Relaxed structures from a DFT study of the gas-phase protolysis AlH(CH3)2 + N2H4 → AlH(NH2NH)(CH3) + CH4

They can include metastable forms and fragments. Learned potentials proposed many of the starting structures.

A free molecule (1 Al, 1 C, 7 H and 2 N atoms, singlet), relaxed in ωB97X-D3(BJ):
11
pbc="F F F"
Al -0.598 -0.019 0.352
C -0.596 1.678 -0.604
H -0.413 2.53 0.072
H 0.165 1.705 -1.401
H -1.574 1.86 -1.084
H -1.404 -0.231 1.711
N 0.105 -1.499 -0.483
H -0.047 -2.492 -0.37
N 1.117 -1.03 0.481
H 1.233 -1.627 1.294
H 2.013 -0.877 0.034

The reactants' complex (1 Al, 2 C, 11 H and 2 N atoms, singlet), relaxed in ωB97X-D3(BJ):
16
pbc="F F F"
Al -0.284 -0.545 0.392
C 1.556 -1.076 0.847
H 1.57 -1.879 1.604
H 2.142 -0.239 1.27
H 2.109 -1.457 -0.029
C -1.292 0.567 1.677
H -1.554 -0.014 2.579
H -0.709 1.436 2.031
H -2.245 0.951 1.271
H -1.143 -1.571 -0.522
N 0.249 0.162 -2.381
H -0.087 0.721 -3.157
H -0.272 -0.711 -2.35
N -0.003 0.826 -1.14
H 0.796 1.416 -0.927
H -0.834 1.414 -1.165
